Relaxed surfaces of MgHf3N4 (Pm-3m)

Miller indices refer to the conventional cell with roughly a = 4.5 Å. A slab's termination, or an adsorbate's site, needn't be the most stable one. Unless it was free, the lattice is the bulk crystal's, which may come from another functional.

A (100) slab (9 Hf, 3 Mg and 12 N atoms), relaxed in PBEsol with the first 8 atoms held:
24
Lattice="4.4668 0 0 0 4.4668 0 0 0 26.167" pbc="T T F"
Mg 0 0 11.967
N 2.233 0 11.967
N 0 2.233 11.967
Hf 2.233 2.233 11.967
N 0 0 14.2
Hf 2.233 0 14.2
Hf 0 2.233 14.2
N 2.233 2.233 14.2
Mg 0 0 7.477
N 2.233 0 7.501
N 0 2.233 7.501
Hf 2.233 2.233 7.577
Hf 2.233 0 9.723
Hf 0 2.233 9.723
N 2.233 2.233 9.696
N 0 0 9.768
Mg 0 0 16.408
N 2.233 0 16.441
N 0 2.233 16.441
Hf 2.233 2.233 16.445
Hf 2.233 0 18.548
Hf 0 2.233 18.548
N 0 0 18.673
N 2.233 2.233 18.764
